Relaxed surfaces of MoSi2Fe3Al6 (C222)

Miller indices refer to the conventional cell with roughly a = 7.8 Å, b = 4.6 Å, c = 8.6 Å. A slab's termination, or an adsorbate's site, needn't be the most stable one. Unless it was free, the lattice is the bulk crystal's, which may come from another functional.

A (001) slab (12 Al, 6 Fe, 2 Mo and 4 Si atoms, net moment 0.5 μB), relaxed in r2SCAN with the first 12 atoms held:
24
Lattice="4.5545 0 0 -2.2112 3.9817 0 0 0 29.6855" pbc="T T F"
Fe 2.277 0 11.57
Al 0.065 1.334 11.653
Al 2.278 2.648 11.653
Al 3.375 0.694 13.78
Fe 1.172 1.991 13.78
Al -1.032 3.288 13.78
Al 1.134 0.705 15.906
Al 1.209 3.277 15.906
Fe -1.106 1.991 15.989
Mo 0 0 18.088
Si 2.316 1.318 18.088
Si 0.028 2.664 18.088
Al 1.17 0.68 7.149
Al 1.173 3.302 7.149
Fe -1.106 1.991 7.581
Mo 0 0 9.444
Si 2.26 1.295 9.494
Si 0.083 2.687 9.494
Fe 2.277 0 20.143
Al 0.051 1.331 20.306
Al 2.293 2.651 20.306
Fe 1.172 1.991 22.399
Al 3.386 0.648 22.512
Al -1.042 3.334 22.512

A (001) slab (24 Al, 12 Fe, 4 Mo and 8 Si atoms, net moment 6.8 μB), relaxed in r2SCAN:
48
Lattice="4.6201 0 0 0 7.8503 0 0 0 31.8117" pbc="T T F"
Al 4.558 1.222 7.317
Al 3.079 6.682 7.432
Fe 2.229 1.114 7.659
Al 3.424 3.039 9.126
Al 1.041 6.956 9.138
Al 1.125 4.333 9.267
Al 3.383 0.367 9.586
Fe 3.476 5.61 9.56
Fe 1.15 1.691 9.657
Si 2.303 6.277 11.492
Si 4.564 2.403 11.56
Mo 2.315 3.655 11.562
Si 0.03 4.98 11.552
Mo 0.063 7.612 11.619
Si 2.322 1.073 11.731
Fe 3.485 1.706 13.711
Al 3.512 4.295 13.735
Fe 1.163 5.622 13.677
Al 3.409 6.95 13.744
Al 1.153 0.342 13.847
Al 1.148 3.042 13.762
Al 2.303 2.301 15.926
Fe 4.613 3.659 15.889
Al 2.32 5.033 15.855
Al 0.007 6.226 15.886
Fe 2.318 7.584 15.923
Al 4.61 1.108 15.957
Al 1.157 4.267 17.965
Al 3.419 0.37 18.076
Fe 1.147 1.696 18.134
Al 3.521 3.025 18.068
Fe 3.445 5.631 18.1
Al 1.162 6.968 18.05
Si 4.608 4.998 20.08
Mo 2.247 3.687 20.193
Mo 4.616 7.581 20.249
Si 2.28 1.055 20.26
Si 0.007 2.352 20.32
Si 2.366 6.328 20.252
Al 3.547 4.292 22.226
Fe 1.16 5.616 22.155
Fe 3.454 1.685 22.252
Al 1.185 0.408 22.545
Al 1.269 3.031 22.674
Al 3.507 6.964 22.685
Fe 0.081 5.039 24.152
Al 3.851 2.756 24.379
Al 2.372 5.147 24.495

A (111) slab (36 Al, 18 Fe, 6 Mo and 12 Si atoms), relaxed in r2SCAN with the first 32 atoms held:
72
Lattice="4.5545 0 0 -0.1321 18.9828 0 0 0 25.1306" pbc="T T F"
Al 3.522 2.531 10.593
Si 2.316 7.268 10.612
Al 1.179 12.023 10.593
Si -0.028 16.76 10.612
Al 2.278 4.73 10.904
Al -0.065 14.221 10.904
Al 3.477 0.015 10.971
Al 1.134 9.506 10.971
Si 0.028 6.703 11.834
Si 2.239 16.195 11.834
Al 1.164 1.949 11.853
Al 3.375 11.44 11.853
Fe 0.066 4.246 12.15
Fe 3.449 8.891 12.103
Fe 2.277 13.737 12.15
Fe 1.106 18.382 12.103
Fe 3.515 1.405 13.03
Mo 2.343 6.151 13.03
Fe 1.172 10.896 13.03
Mo 0 15.642 13.03
Al 2.409 3.611 13.325
Al 1.209 8.427 13.306
Al 0.065 13.102 13.325
Al 3.42 17.918 13.306
Al 1.311 0.861 14.207
Si 0.105 5.598 14.226
Al 3.522 10.352 14.207
Si 2.316 15.089 14.226
Al 0.067 3.059 14.519
Al 2.278 12.551 14.519
Al 3.477 7.836 14.585
Al 1.134 17.327 14.585
Al 1.037 1.695 7.404
Al 0.102 5.861 7.364
Al 3.248 11.186 7.404
Al 2.314 15.353 7.364
Al 3.264 3.555 8.049
Al 0.921 13.047 8.049
Si 2.247 8.359 8.292
Si -0.096 17.851 8.292
Fe 3.472 1.026 8.51
Fe 1.129 10.518 8.51
Fe 2.378 5.942 8.569
Fe 0.034 15.434 8.569
Fe 1.196 3.045 9.441
Mo 0.011 7.76 9.368
Fe 3.407 12.536 9.441
Mo 2.222 17.252 9.368
Al 1.241 0.568 9.704
Al 3.452 10.059 9.704
Al 0.025 5.18 9.777
Al 2.237 14.672 9.777
Al 3.542 0.36 15.444
Si 2.368 5.125 15.403
Al 1.199 9.851 15.444
Si 0.025 14.616 15.403
Fe 1.209 7.216 15.638
Fe 3.421 16.708 15.638
Fe 2.436 2.612 15.701
Fe 0.092 12.104 15.701
Mo 0.074 4.497 16.647
Fe 3.499 9.197 16.589
Mo 2.285 13.989 16.647
Fe 1.156 18.688 16.589
Al 0.377 1.932 17.051
Al 3.623 6.858 17.138
Al 2.588 11.424 17.051
Al 1.28 16.349 17.138
Si 2.363 4.314 17.629
Si 0.02 13.806 17.629
Al 1.297 8.759 17.693
Al 3.508 18.25 17.693

A (311) slab (60 Al, 30 Fe, 10 Mo and 20 Si atoms), relaxed in r2SCAN with the first 46 atoms held:
120
Lattice="7.9645 0 0 -0.0756 17.8233 0 0 0 24.0351" pbc="T T F"
Fe 3.982 2.029 10.078
Al 1.334 2.098 10.141
Al 6.63 2.12 10.057
Al 4.668 6.516 10.069
Al 7.241 6.507 10.101
Fe 1.972 6.592 10.106
Fe -0.038 10.941 10.078
Al 2.61 11.032 10.057
Al 5.279 11.01 10.141
Al 0.648 15.427 10.069
Al 3.221 15.419 10.101
Fe 5.917 15.503 10.106
Fe 2.01 3.874 11.743
Al 4.694 3.887 11.693
Mo 0 8.33 11.743
Si 2.664 8.334 11.727
Al 0.674 12.799 11.693
Fe 5.954 12.786 11.743
Mo 3.944 17.242 11.743
Si 6.609 17.246 11.727
Al 7.29 3.861 11.793
Si 5.3 8.326 11.759
Al 3.27 12.772 11.793
Si 1.28 17.237 11.759
Fe 0.038 1.447 12.279
Al 2.686 1.539 12.259
Al 5.354 1.516 12.342
Al 0.723 5.934 12.271
Al 3.297 5.926 12.302
Fe 5.992 6.01 12.307
Al 1.334 10.428 12.342
Fe 3.982 10.359 12.279
Al 6.63 10.45 12.259
Al 4.668 14.846 12.271
Al 7.241 14.837 12.302
Fe 1.972 14.922 12.307
Al 0.75 3.306 13.894
Fe 6.03 3.292 13.944
Mo 4.02 7.748 13.944
Si 6.684 7.752 13.928
Fe 2.01 12.204 13.944
Al 4.694 12.217 13.894
Mo 0 16.66 13.944
Si 2.664 16.664 13.928
Si 1.356 7.744 13.96
Si 5.3 16.656 13.96
Al 7.161 4.784 7.236
Al 4.527 5.163 7.239
Al 3.141 13.696 7.236
Al 0.507 14.075 7.239
Mo 3.99 0.52 7.419
Si 1.345 0.619 7.408
Si 6.598 0.723 7.43
Fe 1.889 5.006 7.401
Mo -0.03 9.431 7.419
Si 5.289 9.531 7.408
Si 2.578 9.635 7.43
Fe 5.834 13.917 7.401
Al 2.627 2.714 7.679
Al 6.572 11.625 7.679
Al 5.303 2.758 7.824
Al 0.497 6.964 7.781
Al 1.283 11.669 7.824
Al 4.442 15.876 7.781
Al 3.129 7.154 7.852
Fe 5.923 7.242 7.943
Al 7.073 16.065 7.852
Fe 1.903 16.153 7.943
Fe 0.021 2.54 7.967
Fe 3.965 11.452 7.967
Si 2.71 0.051 9.547
Al 0.639 4.467 9.486
Fe 5.953 4.454 9.535
Si 1.271 8.86 9.514
Mo 3.969 8.893 9.526
Si 6.655 8.963 9.547
Fe 1.933 13.366 9.535
Al 4.583 13.379 9.486
Mo -0.051 17.804 9.526
Si 5.215 17.772 9.514
Al 3.263 4.395 9.56
Al 7.207 13.307 9.56
Al 3.359 3.274 14.002
Al 7.304 12.185 14.002
Al 7.351 5.34 14.431
Al 3.331 14.252 14.431
Fe 4.074 0.854 14.452
Al 1.474 0.956 14.535
Al 6.702 1.004 14.456
Al 4.751 5.349 14.458
Fe 2.063 5.443 14.473
Fe 0.054 9.766 14.452
Al 2.682 9.916 14.456
Al 5.419 9.868 14.535
Al 0.731 14.26 14.458
Fe 6.008 14.355 14.473
Fe 2.11 2.733 16.085
Al 4.769 2.666 16.126
Mo 0.008 7.141 16.099
Al 0.749 11.577 16.126
Fe 6.055 11.644 16.085
Mo 3.952 16.053 16.099
Si 2.599 7.046 16.19
Si 5.443 7.111 16.209
Si 1.423 16.023 16.209
Si 6.544 15.957 16.19
Fe 0.059 0.05 16.405
Al 7.474 2.584 16.384
Fe 4.003 8.962 16.405
Al 3.454 11.495 16.384
Fe 6.128 4.831 16.55
Fe 2.108 13.743 16.55
Al 0.824 4.777 16.722
Al 4.768 13.689 16.722
Al 5.522 0.27 16.79
Al 2.823 0.473 16.756
Al 3.484 4.76 16.772
Al 1.501 9.181 16.79
Al 6.767 9.385 16.756
Al 7.428 13.672 16.772

A (011) slab (72 Al, 36 Fe, 12 Mo and 24 Si atoms), relaxed in r2SCAN:
144
Lattice="7.8503 0 0 0 19.5528 0 0 0 24.8337" pbc="T T F"
Al 7.263 0.241 7.111
Al 2.593 2.648 7.067
Al 7.116 4.963 7.101
Al 4.27 5.133 7.083
Al 7.263 10.018 7.111
Al 2.593 12.424 7.067
Al 7.116 14.74 7.101
Al 4.27 14.909 7.083
Al 4.374 0.277 7.219
Al 5.488 2.747 7.227
Al 4.374 10.054 7.219
Al 5.488 12.523 7.227
Fe 0.098 2.633 7.417
Mo 0.059 7.468 7.399
Si 2.57 7.647 7.36
Si 5.434 7.617 7.414
Fe 0.098 12.41 7.417
Mo 0.059 17.244 7.399
Si 2.57 17.424 7.36
Si 5.434 17.394 7.414
Fe 1.941 0.186 7.459
Fe 1.832 5.244 7.486
Fe 1.941 9.962 7.459
Fe 1.832 15.02 7.486
Fe 3.979 1.634 9.318
Al 6.55 1.551 9.29
Al 3.234 3.994 9.288
Al 0.529 4.112 9.302
Si 6.573 6.437 9.316
Mo 3.952 6.488 9.314
Fe 5.896 8.903 9.35
Al 6.55 11.328 9.29
Fe 3.979 11.411 9.318
Al 3.234 13.771 9.288
Al 0.529 13.888 9.302
Si 6.573 16.214 9.316
Mo 3.952 16.265 9.314
Fe 5.896 18.679 9.35
Al 1.436 1.707 9.367
Fe 5.858 4.109 9.403
Si 1.331 6.555 9.428
Al 0.618 9.02 9.381
Al 3.35 8.992 9.362
Al 1.436 11.484 9.367
Fe 5.858 13.885 9.403
Si 1.331 16.331 9.428
Al 0.618 18.796 9.381
Al 3.35 18.769 9.362
Al 4.513 2.972 11.332
Al 4.513 12.748 11.332
Fe 0.011 0.514 11.417
Al 2.552 0.528 11.409
Al 5.306 0.541 11.378
Al 7.211 2.904 11.393
Fe 1.958 3.032 11.449
Si 2.62 5.405 11.385
Si 5.256 5.41 11.398
Mo 7.849 5.4 11.419
Fe 1.975 7.801 11.38
Al 4.555 7.858 11.428
Al 7.243 7.882 11.369
Fe 0.011 10.29 11.417
Al 2.552 10.304 11.409
Al 5.306 10.318 11.378
Al 7.211 12.681 11.393
Fe 1.958 12.809 11.449
Si 2.62 15.182 11.385
Si 5.256 15.187 11.398
Mo 7.849 15.176 11.419
Fe 1.975 17.577 11.38
Al 4.555 17.634 11.428
Al 7.243 17.658 11.369
Al 0.629 1.87 13.405
Si 1.33 4.318 13.436
Mo 3.924 4.328 13.415
Si 6.545 4.323 13.448
Fe 5.883 6.696 13.385
Al 3.286 6.824 13.441
Fe 3.936 9.214 13.416
Al 6.477 9.2 13.425
Al 0.629 11.646 13.405
Si 1.33 14.094 13.436
Mo 3.924 14.105 13.415
Si 6.545 14.099 13.448
Fe 5.883 16.472 13.385
Al 3.286 16.6 13.441
Fe 3.936 18.99 13.416
Al 6.477 18.977 13.425
Al 3.318 1.846 13.465
Fe 5.901 1.927 13.454
Al 0.588 6.756 13.502
Al 1.381 9.187 13.456
Al 3.318 11.622 13.465
Fe 5.901 11.704 13.454
Al 0.588 16.532 13.502
Al 1.381 18.963 13.456
Si 5.257 3.173 15.406
Fe 1.933 5.619 15.431
Si 5.257 12.95 15.406
Fe 1.933 15.396 15.431
Al 4.543 0.708 15.453
Al 7.275 0.736 15.471
Fe 1.971 0.825 15.484
Mo 0.027 3.24 15.52
Si 2.648 3.291 15.517
Al 4.454 5.616 15.531
Al 7.159 5.734 15.546
Al 5.361 8.02 15.467
Fe 0.054 8.093 15.515
Al 2.625 8.177 15.544
Al 4.543 10.485 15.453
Al 7.275 10.512 15.471
Fe 1.971 10.601 15.484
Mo 0.027 13.016 15.52
Si 2.648 13.067 15.517
Al 4.454 15.392 15.531
Al 7.159 15.51 15.546
Al 5.361 17.797 15.467
Fe 0.054 17.87 15.515
Al 2.625 17.953 15.544
Fe 5.758 4.484 17.348
Fe 5.758 14.261 17.348
Si 1.509 2.11 17.42
Mo 3.984 2.26 17.435
Fe 4.024 7.094 17.417
Fe 5.866 9.542 17.375
Si 1.509 11.887 17.42
Mo 3.984 12.036 17.435
Fe 4.024 16.871 17.417
Fe 5.866 19.319 17.375
Si 6.495 2.08 17.474
Si 6.495 11.857 17.474
Al 1.563 6.981 17.606
Al 0.449 9.451 17.614
Al 1.563 16.757 17.606
Al 0.449 19.227 17.614
Al 3.191 4.765 17.733
Al 3.338 9.487 17.722
Al 3.191 14.541 17.733
Al 3.338 19.263 17.722
Al 0.345 4.595 17.751
Al 6.519 7.08 17.767
Al 0.345 14.371 17.751
Al 6.519 16.856 17.767
